Relaxed surfaces of Mg4RuRh6P6 (Im-3m)

Miller indices refer to the conventional cell with roughly a = 7.8 Å. A slab's termination, or an adsorbate's site, needn't be the most stable one. Unless it was free, the lattice is the bulk crystal's, which may come from another functional.

A (111) slab (32 Mg, 48 P, 48 Rh and 8 Ru atoms), relaxed in RPBE with the first 66 atoms held:
136
Lattice="11.2049 0 0 0 19.4075 0 0 0 23.5688" pbc="T T F"
P 3.83 2.211 10.337
P 7.375 2.211 10.337
P 5.602 5.281 10.337
P 1.773 11.915 10.337
P 9.432 11.915 10.337
P 0 14.985 10.337
Mg 0 0 10.641
Rh 2.801 0 10.641
Mg 5.602 0 10.641
Rh 8.404 0 10.641
Rh 1.401 2.426 10.641
Rh 9.804 2.426 10.641
Mg 2.801 4.852 10.641
Mg 8.404 4.852 10.641
Rh 4.202 7.278 10.641
Rh 7.003 7.278 10.641
Mg 0 9.704 10.641
Rh 2.801 9.704 10.641
Mg 5.602 9.704 10.641
Rh 8.404 9.704 10.641
Rh 4.202 12.13 10.641
Rh 7.003 12.13 10.641
Mg 2.801 14.556 10.641
Mg 8.404 14.556 10.641
Rh 1.401 16.982 10.641
Rh 9.804 16.982 10.641
P 0 4.422 10.944
P 1.773 7.493 10.944
P 9.432 7.493 10.944
P 5.602 14.126 10.944
P 3.83 17.196 10.944
P 7.375 17.196 10.944
Ru 5.602 3.235 11.784
Ru 0 12.938 11.784
P 0 2.047 12.624
P 3.83 8.68 12.624
P 7.375 8.68 12.624
P 5.602 11.751 12.624
P 1.773 18.384 12.624
P 9.432 18.384 12.624
Mg 2.801 1.617 12.928
Mg 8.404 1.617 12.928
Rh 1.401 4.043 12.928
Rh 9.804 4.043 12.928
Mg 0 6.469 12.928
Rh 2.801 6.469 12.928
Mg 5.602 6.469 12.928
Rh 8.404 6.469 12.928
Rh 1.401 8.895 12.928
Rh 9.804 8.895 12.928
Mg 2.801 11.321 12.928
Mg 8.404 11.321 12.928
Rh 4.202 13.747 12.928
Rh 7.003 13.747 12.928
Mg 0 16.173 12.928
Rh 2.801 16.173 12.928
Mg 5.602 16.173 12.928
Rh 8.404 16.173 12.928
Rh 4.202 18.599 12.928
Rh 7.003 18.599 12.928
P 5.602 1.188 13.232
P 3.83 4.258 13.232
P 7.375 4.258 13.232
P 0 10.892 13.232
P 1.773 13.962 13.232
P 9.432 13.962 13.232
Ru 0 19.396 7.691
Mg 0 12.957 8.049
Mg 5.602 3.212 8.053
P 1.882 5.393 8.097
P 9.323 5.393 8.097
P 0 8.626 8.099
P 3.734 15.079 8.083
P 7.471 15.079 8.083
P 5.602 18.35 8.085
Rh 4.186 0.759 8.41
Rh 7.019 0.759 8.41
Rh 2.733 3.224 8.391
Rh 8.472 3.224 8.391
Mg 0 3.459 8.387
Rh 4.167 5.624 8.448
Rh 7.038 5.624 8.448
Mg 2.681 8.013 8.386
Mg 8.524 8.013 8.386
Rh 1.384 10.487 8.43
Rh 9.821 10.487 8.43
Mg 5.602 13.075 8.38
Rh 1.431 15.431 8.392
Rh 9.774 15.431 8.392
Mg 2.995 17.679 8.385
Mg 8.21 17.679 8.385
Rh 2.792 12.987 8.452
Rh 8.413 12.987 8.452
P 5.602 7.538 8.6
P 3.746 10.789 8.607
P 7.459 10.789 8.607
P 1.787 1.028 8.665
P 9.418 1.028 8.665
P 0 17.344 8.667
Ru 0 6.449 9.491
Ru 5.602 16.198 9.48
Ru 5.602 9.724 14.078
Ru 0 19.382 14.089
P 3.815 15.145 14.903
P 7.39 15.145 14.903
P 5.602 18.236 14.902
P 1.856 5.384 14.961
P 9.349 5.384 14.961
P 0 8.635 14.968
Rh 2.811 3.186 15.117
Rh 8.394 3.186 15.117
Rh 4.218 5.686 15.139
Rh 6.987 5.686 15.139
Rh 1.436 10.549 15.121
Rh 9.769 10.549 15.121
Rh 4.172 0.742 15.177
Rh 7.033 0.742 15.177
Mg 0 3.098 15.189
Mg 2.922 8.16 15.183
Mg 8.283 8.16 15.183
Mg 5.602 12.714 15.182
Rh 2.87 12.949 15.178
Rh 8.335 12.949 15.178
Rh 1.416 15.414 15.159
Rh 9.789 15.414 15.159
Mg 2.608 17.901 15.184
Mg 8.597 17.901 15.184
P 1.869 1.094 15.486
P 9.336 1.094 15.486
Mg 5.602 3.216 15.52
P 5.602 7.547 15.47
P 3.721 10.78 15.472
P 7.484 10.78 15.472
Mg 0 12.961 15.516
P 0 17.231 15.484
Ru 5.602 16.185 15.878

A (111) slab (32 Mg, 48 P, 48 Rh and 8 Ru atoms), relaxed in RPBE with the first 95 atoms held:
136
Lattice="11.2049 0 0 0 19.4075 0 0 0 23.5688" pbc="T T F"
Ru 0 19.396 6.441
Mg 5.602 3.212 6.803
P 1.882 5.393 6.847
P 9.323 5.393 6.847
P 0 8.626 6.849
Mg 0 12.957 6.799
P 3.734 15.079 6.833
P 7.471 15.079 6.833
P 5.602 18.35 6.835
Rh 2.733 3.224 7.141
Rh 8.472 3.224 7.141
Mg 0 3.459 7.137
Mg 2.681 8.013 7.136
Mg 8.524 8.013 7.136
Mg 5.602 13.075 7.13
Rh 1.431 15.431 7.142
Rh 9.774 15.431 7.142
Mg 2.995 17.679 7.135
Mg 8.21 17.679 7.135
Rh 4.186 0.759 7.16
Rh 7.019 0.759 7.16
Rh 4.167 5.624 7.198
Rh 7.038 5.624 7.198
Rh 1.384 10.487 7.18
Rh 9.821 10.487 7.18
Rh 2.792 12.987 7.202
Rh 8.413 12.987 7.202
P 1.787 1.028 7.415
P 9.418 1.028 7.415
P 5.602 7.538 7.35
P 3.746 10.789 7.357
P 7.459 10.789 7.357
P 0 17.344 7.417
Ru 0 6.449 8.241
Ru 5.602 16.198 8.23
P 3.83 2.211 9.087
P 7.375 2.211 9.087
P 5.602 5.281 9.087
P 1.773 11.915 9.087
P 9.432 11.915 9.087
P 0 14.985 9.087
Mg 0 0 9.391
Rh 2.801 0 9.391
Mg 5.602 0 9.391
Rh 8.404 0 9.391
Rh 1.401 2.426 9.391
Rh 9.804 2.426 9.391
Mg 2.801 4.852 9.391
Mg 8.404 4.852 9.391
Rh 4.202 7.278 9.391
Rh 7.003 7.278 9.391
Mg 0 9.704 9.391
Rh 2.801 9.704 9.391
Mg 5.602 9.704 9.391
Rh 8.404 9.704 9.391
Rh 4.202 12.13 9.391
Rh 7.003 12.13 9.391
Mg 2.801 14.556 9.391
Mg 8.404 14.556 9.391
Rh 1.401 16.982 9.391
Rh 9.804 16.982 9.391
P 0 4.422 9.694
P 1.773 7.493 9.694
P 9.432 7.493 9.694
P 5.602 14.126 9.694
P 3.83 17.196 9.694
P 7.375 17.196 9.694
Ru 5.602 3.235 10.534
Ru 0 12.938 10.534
P 0 2.047 11.374
P 3.83 8.68 11.374
P 7.375 8.68 11.374
P 5.602 11.751 11.374
P 1.773 18.384 11.374
P 9.432 18.384 11.374
Mg 2.801 1.617 11.678
Mg 8.404 1.617 11.678
Rh 1.401 4.043 11.678
Rh 9.804 4.043 11.678
Mg 0 6.469 11.678
Rh 2.801 6.469 11.678
Mg 5.602 6.469 11.678
Rh 8.404 6.469 11.678
Rh 1.401 8.895 11.678
Rh 9.804 8.895 11.678
Mg 2.801 11.321 11.678
Mg 8.404 11.321 11.678
Rh 4.202 13.747 11.678
Rh 7.003 13.747 11.678
Mg 0 16.173 11.678
Rh 2.801 16.173 11.678
Mg 5.602 16.173 11.678
Rh 8.404 16.173 11.678
Rh 4.202 18.599 11.678
Rh 7.003 18.599 11.678
P 3.833 4.266 12.044
P 7.372 4.266 12.044
P 0 10.895 12.034
P 5.602 1.187 12.07
P 1.773 13.954 12.059
P 9.432 13.954 12.059
Ru 5.602 9.724 12.824
Ru 0 19.382 12.835
P 1.851 5.387 13.717
P 9.354 5.387 13.717
P 0 8.629 13.724
P 3.819 15.146 13.659
P 7.386 15.146 13.659
P 5.602 18.231 13.658
Mg 0 3.108 13.943
Rh 2.801 3.183 13.889
Rh 8.404 3.183 13.889
Rh 4.217 5.697 13.912
Rh 6.988 5.697 13.912
Mg 2.913 8.156 13.937
Mg 8.292 8.156 13.937
Rh 1.443 10.544 13.889
Rh 9.762 10.544 13.889
Mg 5.602 12.721 13.933
Rh 1.419 15.423 13.931
Rh 9.786 15.423 13.931
Mg 2.614 17.897 13.935
Mg 8.591 17.897 13.935
Rh 4.164 0.734 13.954
Rh 7.041 0.734 13.954
Rh 2.879 12.945 13.953
Rh 8.326 12.945 13.953
P 1.857 1.087 14.235
P 9.348 1.087 14.235
P 5.602 7.56 14.219
P 3.731 10.773 14.222
P 7.474 10.773 14.222
P 0 17.243 14.232
Mg 5.602 3.219 14.318
Mg 0 12.958 14.316
Ru 5.602 16.184 14.636

A (111) slab with O added as an adsorbate (32 Mg, 1 O, 48 P, 48 Rh and 8 Ru atoms), relaxed in RPBE with the first 95 atoms held:
137
Lattice="11.2049 0 0 0 19.4075 0 0 0 23.5688" pbc="T T F"
Ru 0 19.396 6.441
Mg 5.602 3.212 6.803
P 1.882 5.393 6.847
P 9.323 5.393 6.847
P 0 8.626 6.849
Mg 0 12.957 6.799
P 3.734 15.079 6.833
P 7.471 15.079 6.833
P 5.602 18.35 6.835
Rh 2.733 3.224 7.141
Rh 8.472 3.224 7.141
Mg 0 3.459 7.137
Mg 2.681 8.013 7.136
Mg 8.524 8.013 7.136
Mg 5.602 13.075 7.13
Rh 1.431 15.431 7.142
Rh 9.774 15.431 7.142
Mg 2.995 17.679 7.135
Mg 8.21 17.679 7.135
Rh 4.186 0.759 7.16
Rh 7.019 0.759 7.16
Rh 4.167 5.624 7.198
Rh 7.038 5.624 7.198
Rh 1.384 10.487 7.18
Rh 9.821 10.487 7.18
Rh 2.792 12.987 7.202
Rh 8.413 12.987 7.202
P 1.787 1.028 7.415
P 9.418 1.028 7.415
P 5.602 7.538 7.35
P 3.746 10.789 7.357
P 7.459 10.789 7.357
P 0 17.344 7.417
Ru 0 6.449 8.241
Ru 5.602 16.198 8.23
P 3.83 2.211 9.087
P 7.375 2.211 9.087
P 5.602 5.281 9.087
P 1.773 11.915 9.087
P 9.432 11.915 9.087
P 0 14.985 9.087
Mg 0 0 9.391
Rh 2.801 0 9.391
Mg 5.602 0 9.391
Rh 8.404 0 9.391
Rh 1.401 2.426 9.391
Rh 9.804 2.426 9.391
Mg 2.801 4.852 9.391
Mg 8.404 4.852 9.391
Rh 4.202 7.278 9.391
Rh 7.003 7.278 9.391
Mg 0 9.704 9.391
Rh 2.801 9.704 9.391
Mg 5.602 9.704 9.391
Rh 8.404 9.704 9.391
Rh 4.202 12.13 9.391
Rh 7.003 12.13 9.391
Mg 2.801 14.556 9.391
Mg 8.404 14.556 9.391
Rh 1.401 16.982 9.391
Rh 9.804 16.982 9.391
P 0 4.422 9.694
P 1.773 7.493 9.694
P 9.432 7.493 9.694
P 5.602 14.126 9.694
P 3.83 17.196 9.694
P 7.375 17.196 9.694
Ru 5.602 3.235 10.534
Ru 0 12.938 10.534
P 0 2.047 11.374
P 3.83 8.68 11.374
P 7.375 8.68 11.374
P 5.602 11.751 11.374
P 1.773 18.384 11.374
P 9.432 18.384 11.374
Mg 2.801 1.617 11.678
Mg 8.404 1.617 11.678
Rh 1.401 4.043 11.678
Rh 9.804 4.043 11.678
Mg 0 6.469 11.678
Rh 2.801 6.469 11.678
Mg 5.602 6.469 11.678
Rh 8.404 6.469 11.678
Rh 1.401 8.895 11.678
Rh 9.804 8.895 11.678
Mg 2.801 11.321 11.678
Mg 8.404 11.321 11.678
Rh 4.202 13.747 11.678
Rh 7.003 13.747 11.678
Mg 0 16.173 11.678
Rh 2.801 16.173 11.678
Mg 5.602 16.173 11.678
Rh 8.404 16.173 11.678
Rh 4.202 18.599 11.678
Rh 7.003 18.599 11.678
P 3.836 4.266 12.038
P 7.369 4.266 12.038
P 0 10.944 11.983
P 5.602 1.187 12.069
P 1.775 13.963 12.065
P 9.43 13.963 12.065
Ru 5.602 9.729 12.824
Ru 0 19.377 12.838
P 1.871 5.357 13.709
P 9.334 5.357 13.709
P 0 8.792 13.673
P 3.82 15.162 13.659
P 7.385 15.162 13.659
P 5.602 18.23 13.656
Mg 0 3.107 13.946
Rh 2.814 3.171 13.881
Rh 8.391 3.171 13.881
Rh 4.218 5.697 13.914
Rh 6.987 5.697 13.914
Rh 1.446 10.598 13.857
Rh 9.758 10.598 13.857
Mg 5.602 12.737 13.936
Rh 1.418 15.435 13.937
Rh 9.787 15.435 13.937
Mg 2.619 17.898 13.936
Mg 8.586 17.898 13.936
Rh 4.167 0.729 13.956
Rh 7.037 0.729 13.956
Mg 2.897 8.149 13.961
Mg 8.308 8.149 13.961
Rh 2.885 12.966 13.96
Rh 8.32 12.966 13.96
P 1.858 1.084 14.237
P 9.347 1.084 14.237
P 5.602 7.563 14.215
P 3.737 10.786 14.22
P 7.468 10.786 14.22
P 0 17.253 14.225
Mg 5.602 3.221 14.319
Mg 0 12.996 14.345
Ru 5.602 16.191 14.644
O 0 7.693 14.749

A (111) slab with O added as an adsorbate (32 Mg, 1 O, 48 P, 48 Rh and 8 Ru atoms), relaxed in RPBE with the first 95 atoms held:
137
Lattice="11.2049 0 0 0 19.4075 0 0 0 23.5688" pbc="T T F"
Ru 0 19.396 6.441
Mg 5.602 3.212 6.803
P 1.882 5.393 6.847
P 9.323 5.393 6.847
P 0 8.626 6.849
Mg 0 12.957 6.799
P 3.734 15.079 6.833
P 7.471 15.079 6.833
P 5.602 18.35 6.835
Rh 2.733 3.224 7.141
Rh 8.472 3.224 7.141
Mg 0 3.459 7.137
Mg 2.681 8.013 7.136
Mg 8.524 8.013 7.136
Mg 5.602 13.075 7.13
Rh 1.431 15.431 7.142
Rh 9.774 15.431 7.142
Mg 2.995 17.679 7.135
Mg 8.21 17.679 7.135
Rh 4.186 0.759 7.16
Rh 7.019 0.759 7.16
Rh 4.167 5.624 7.198
Rh 7.038 5.624 7.198
Rh 1.384 10.487 7.18
Rh 9.821 10.487 7.18
Rh 2.792 12.987 7.202
Rh 8.413 12.987 7.202
P 1.787 1.028 7.415
P 9.418 1.028 7.415
P 5.602 7.538 7.35
P 3.746 10.789 7.357
P 7.459 10.789 7.357
P 0 17.344 7.417
Ru 0 6.449 8.241
Ru 5.602 16.198 8.23
P 3.83 2.211 9.087
P 7.375 2.211 9.087
P 5.602 5.281 9.087
P 1.773 11.915 9.087
P 9.432 11.915 9.087
P 0 14.985 9.087
Mg 0 0 9.391
Rh 2.801 0 9.391
Mg 5.602 0 9.391
Rh 8.404 0 9.391
Rh 1.401 2.426 9.391
Rh 9.804 2.426 9.391
Mg 2.801 4.852 9.391
Mg 8.404 4.852 9.391
Rh 4.202 7.278 9.391
Rh 7.003 7.278 9.391
Mg 0 9.704 9.391
Rh 2.801 9.704 9.391
Mg 5.602 9.704 9.391
Rh 8.404 9.704 9.391
Rh 4.202 12.13 9.391
Rh 7.003 12.13 9.391
Mg 2.801 14.556 9.391
Mg 8.404 14.556 9.391
Rh 1.401 16.982 9.391
Rh 9.804 16.982 9.391
P 0 4.422 9.694
P 1.773 7.493 9.694
P 9.432 7.493 9.694
P 5.602 14.126 9.694
P 3.83 17.196 9.694
P 7.375 17.196 9.694
Ru 5.602 3.235 10.534
Ru 0 12.938 10.534
P 0 2.047 11.374
P 3.83 8.68 11.374
P 7.375 8.68 11.374
P 5.602 11.751 11.374
P 1.773 18.384 11.374
P 9.432 18.384 11.374
Mg 2.801 1.617 11.678
Mg 8.404 1.617 11.678
Rh 1.401 4.043 11.678
Rh 9.804 4.043 11.678
Mg 0 6.469 11.678
Rh 2.801 6.469 11.678
Mg 5.602 6.469 11.678
Rh 8.404 6.469 11.678
Rh 1.401 8.895 11.678
Rh 9.804 8.895 11.678
Mg 2.801 11.321 11.678
Mg 8.404 11.321 11.678
Rh 4.202 13.747 11.678
Rh 7.003 13.747 11.678
Mg 0 16.173 11.678
Rh 2.801 16.173 11.678
Mg 5.602 16.173 11.678
Rh 8.404 16.173 11.678
Rh 4.202 18.599 11.678
Rh 7.003 18.599 11.678
P 3.831 4.26 12.035
P 7.375 4.264 12.044
P 0.003 10.929 12.026
P 5.603 1.188 12.07
P 1.783 13.947 12.054
P 9.431 13.957 12.054
Ru 5.558 9.751 12.84
Ru 0.01 19.371 12.839
P 1.86 5.378 13.724
P 9.363 5.391 13.715
P 0.015 8.669 13.702
P 3.833 15.138 13.66
P 7.393 15.155 13.665
P 5.608 18.232 13.658
Rh 1.396 10.65 13.827
Mg 0.004 3.105 13.944
Rh 2.804 3.176 13.887
Rh 8.411 3.184 13.891
Rh 4.233 5.673 13.902
Rh 6.997 5.697 13.909
Mg 8.285 8.152 13.94
Rh 9.726 10.53 13.897
Rh 1.439 15.405 13.932
Rh 9.792 15.427 13.933
Mg 2.628 17.891 13.934
Mg 8.598 17.9 13.933
Rh 4.168 0.732 13.954
Rh 7.047 0.737 13.951
Mg 5.62 12.822 13.959
Rh 2.905 12.923 13.997
Rh 8.325 12.953 13.957
Mg 2.797 8.044 14.081
P 1.861 1.081 14.234
P 9.351 1.086 14.24
P 5.597 7.548 14.204
P 3.808 10.731 14.183
P 7.453 10.798 14.232
P 0.019 17.229 14.224
Mg 5.61 3.213 14.316
Mg 11.177 12.979 14.334
Ru 5.605 16.187 14.644
O 3.14 9.7 15.243

A (111) slab with CO added as an adsorbate (1 C, 32 Mg, 1 O, 48 P, 48 Rh and 8 Ru atoms), relaxed in RPBE with the first 95 atoms held:
138
Lattice="11.2049 0 0 0 19.4075 0 0 0 23.5688" pbc="T T F"
Ru 0 19.396 6.441
Mg 5.602 3.212 6.803
P 1.882 5.393 6.847
P 9.323 5.393 6.847
P 0 8.626 6.849
Mg 0 12.957 6.799
P 3.734 15.079 6.833
P 7.471 15.079 6.833
P 5.602 18.35 6.835
Rh 2.733 3.224 7.141
Rh 8.472 3.224 7.141
Mg 0 3.459 7.137
Mg 2.681 8.013 7.136
Mg 8.524 8.013 7.136
Mg 5.602 13.075 7.13
Rh 1.431 15.431 7.142
Rh 9.774 15.431 7.142
Mg 2.995 17.679 7.135
Mg 8.21 17.679 7.135
Rh 4.186 0.759 7.16
Rh 7.019 0.759 7.16
Rh 4.167 5.624 7.198
Rh 7.038 5.624 7.198
Rh 1.384 10.487 7.18
Rh 9.821 10.487 7.18
Rh 2.792 12.987 7.202
Rh 8.413 12.987 7.202
P 1.787 1.028 7.415
P 9.418 1.028 7.415
P 5.602 7.538 7.35
P 3.746 10.789 7.357
P 7.459 10.789 7.357
P 0 17.344 7.417
Ru 0 6.449 8.241
Ru 5.602 16.198 8.23
P 3.83 2.211 9.087
P 7.375 2.211 9.087
P 5.602 5.281 9.087
P 1.773 11.915 9.087
P 9.432 11.915 9.087
P 0 14.985 9.087
Mg 0 0 9.391
Rh 2.801 0 9.391
Mg 5.602 0 9.391
Rh 8.404 0 9.391
Rh 1.401 2.426 9.391
Rh 9.804 2.426 9.391
Mg 2.801 4.852 9.391
Mg 8.404 4.852 9.391
Rh 4.202 7.278 9.391
Rh 7.003 7.278 9.391
Mg 0 9.704 9.391
Rh 2.801 9.704 9.391
Mg 5.602 9.704 9.391
Rh 8.404 9.704 9.391
Rh 4.202 12.13 9.391
Rh 7.003 12.13 9.391
Mg 2.801 14.556 9.391
Mg 8.404 14.556 9.391
Rh 1.401 16.982 9.391
Rh 9.804 16.982 9.391
P 0 4.422 9.694
P 1.773 7.493 9.694
P 9.432 7.493 9.694
P 5.602 14.126 9.694
P 3.83 17.196 9.694
P 7.375 17.196 9.694
Ru 5.602 3.235 10.534
Ru 0 12.938 10.534
P 0 2.047 11.374
P 3.83 8.68 11.374
P 7.375 8.68 11.374
P 5.602 11.751 11.374
P 1.773 18.384 11.374
P 9.432 18.384 11.374
Mg 2.801 1.617 11.678
Mg 8.404 1.617 11.678
Rh 1.401 4.043 11.678
Rh 9.804 4.043 11.678
Mg 0 6.469 11.678
Rh 2.801 6.469 11.678
Mg 5.602 6.469 11.678
Rh 8.404 6.469 11.678
Rh 1.401 8.895 11.678
Rh 9.804 8.895 11.678
Mg 2.801 11.321 11.678
Mg 8.404 11.321 11.678
Rh 4.202 13.747 11.678
Rh 7.003 13.747 11.678
Mg 0 16.173 11.678
Rh 2.801 16.173 11.678
Mg 5.602 16.173 11.678
Rh 8.404 16.173 11.678
Rh 4.202 18.599 11.678
Rh 7.003 18.599 11.678
P 3.835 4.265 12.042
P 7.373 4.263 12.045
P 0.005 10.902 12.022
P 1.793 13.955 12.038
P 5.602 1.189 12.067
P 9.429 13.96 12.053
Ru 5.598 9.717 12.811
Ru 0.003 19.382 12.834
P 3.86 15.201 13.632
P 1.849 5.385 13.721
P 9.359 5.394 13.717
P 0.017 8.662 13.733
P 7.394 15.152 13.667
P 5.612 18.245 13.652
Mg 0.003 3.115 13.945
Rh 2.804 3.183 13.887
Rh 8.409 3.186 13.89
Rh 4.219 5.691 13.909
Rh 6.991 5.693 13.91
Mg 8.29 8.158 13.934
Rh 1.478 10.564 13.86
Rh 9.778 10.551 13.888
Mg 5.618 12.703 13.94
Rh 1.44 15.423 13.931
Rh 9.786 15.43 13.935
Mg 2.619 17.906 13.935
Mg 8.6 17.903 13.932
Rh 4.166 0.738 13.953
Rh 7.047 0.739 13.952
Mg 2.871 8.108 13.96
Rh 8.333 12.954 13.951
P 1.858 1.09 14.235
P 9.353 1.09 14.234
P 5.604 7.553 14.213
P 3.746 10.678 14.161
P 7.488 10.781 14.217
Rh 2.949 13.043 14.211
P 0.017 17.236 14.21
Mg 5.607 3.219 14.316
Mg 0.003 12.971 14.257
Ru 5.624 16.218 14.649
C 2.704 13.102 16.069
O 2.596 13.148 17.226

A (111) slab with CO added as an adsorbate (1 C, 32 Mg, 1 O, 48 P, 48 Rh and 8 Ru atoms), relaxed in RPBE with the first 95 atoms held:
138
Lattice="11.2049 0 0 0 19.4075 0 0 0 23.5688" pbc="T T F"
Ru 0 19.396 6.441
Mg 5.602 3.212 6.803
P 1.882 5.393 6.847
P 9.323 5.393 6.847
P 0 8.626 6.849
Mg 0 12.957 6.799
P 3.734 15.079 6.833
P 7.471 15.079 6.833
P 5.602 18.35 6.835
Rh 2.733 3.224 7.141
Rh 8.472 3.224 7.141
Mg 0 3.459 7.137
Mg 2.681 8.013 7.136
Mg 8.524 8.013 7.136
Mg 5.602 13.075 7.13
Rh 1.431 15.431 7.142
Rh 9.774 15.431 7.142
Mg 2.995 17.679 7.135
Mg 8.21 17.679 7.135
Rh 4.186 0.759 7.16
Rh 7.019 0.759 7.16
Rh 4.167 5.624 7.198
Rh 7.038 5.624 7.198
Rh 1.384 10.487 7.18
Rh 9.821 10.487 7.18
Rh 2.792 12.987 7.202
Rh 8.413 12.987 7.202
P 1.787 1.028 7.415
P 9.418 1.028 7.415
P 5.602 7.538 7.35
P 3.746 10.789 7.357
P 7.459 10.789 7.357
P 0 17.344 7.417
Ru 0 6.449 8.241
Ru 5.602 16.198 8.23
P 3.83 2.211 9.087
P 7.375 2.211 9.087
P 5.602 5.281 9.087
P 1.773 11.915 9.087
P 9.432 11.915 9.087
P 0 14.985 9.087
Mg 0 0 9.391
Rh 2.801 0 9.391
Mg 5.602 0 9.391
Rh 8.404 0 9.391
Rh 1.401 2.426 9.391
Rh 9.804 2.426 9.391
Mg 2.801 4.852 9.391
Mg 8.404 4.852 9.391
Rh 4.202 7.278 9.391
Rh 7.003 7.278 9.391
Mg 0 9.704 9.391
Rh 2.801 9.704 9.391
Mg 5.602 9.704 9.391
Rh 8.404 9.704 9.391
Rh 4.202 12.13 9.391
Rh 7.003 12.13 9.391
Mg 2.801 14.556 9.391
Mg 8.404 14.556 9.391
Rh 1.401 16.982 9.391
Rh 9.804 16.982 9.391
P 0 4.422 9.694
P 1.773 7.493 9.694
P 9.432 7.493 9.694
P 5.602 14.126 9.694
P 3.83 17.196 9.694
P 7.375 17.196 9.694
Ru 5.602 3.235 10.534
Ru 0 12.938 10.534
P 0 2.047 11.374
P 3.83 8.68 11.374
P 7.375 8.68 11.374
P 5.602 11.751 11.374
P 1.773 18.384 11.374
P 9.432 18.384 11.374
Mg 2.801 1.617 11.678
Mg 8.404 1.617 11.678
Rh 1.401 4.043 11.678
Rh 9.804 4.043 11.678
Mg 0 6.469 11.678
Rh 2.801 6.469 11.678
Mg 5.602 6.469 11.678
Rh 8.404 6.469 11.678
Rh 1.401 8.895 11.678
Rh 9.804 8.895 11.678
Mg 2.801 11.321 11.678
Mg 8.404 11.321 11.678
Rh 4.202 13.747 11.678
Rh 7.003 13.747 11.678
Mg 0 16.173 11.678
Rh 2.801 16.173 11.678
Mg 5.602 16.173 11.678
Rh 8.404 16.173 11.678
Rh 4.202 18.599 11.678
Rh 7.003 18.599 11.678
P 3.833 4.266 12.045
P 0 10.893 12.035
P 9.434 13.943 12.047
P 5.594 1.196 12.056
P 7.374 4.263 12.052
P 1.774 13.958 12.061
Ru 5.603 9.724 12.823
Ru 0.013 19.393 12.815
P 1.854 5.392 13.716
P 9.361 5.403 13.71
P 0.007 8.623 13.72
P 3.828 15.149 13.669
P 7.453 15.132 13.683
P 5.625 18.291 13.687
Rh 7.047 0.781 13.915
Mg -0.001 3.104 13.944
Rh 2.798 3.19 13.891
Rh 8.416 3.198 13.9
Rh 4.219 5.699 13.911
Rh 6.991 5.698 13.913
Mg 2.918 8.157 13.938
Mg 8.297 8.152 13.942
Rh 1.442 10.54 13.892
Rh 9.765 10.535 13.891
Mg 5.603 12.736 13.94
Rh 2.874 12.944 13.943
Rh 1.423 15.417 13.928
Rh 9.822 15.407 13.902
Mg 2.62 17.892 13.941
Rh 4.162 0.749 13.951
Rh 8.336 12.933 13.95
Mg 8.548 17.873 13.968
P 1.856 1.09 14.223
P 9.35 1.076 14.226
P 5.606 7.561 14.22
P 3.729 10.778 14.219
P 7.475 10.768 14.218
P 11.198 17.249 14.224
Mg 5.604 3.228 14.326
Mg 0.004 12.951 14.325
Ru 5.704 16.23 14.754
C 6.692 16.798 16.281
O 7.192 17.087 17.296
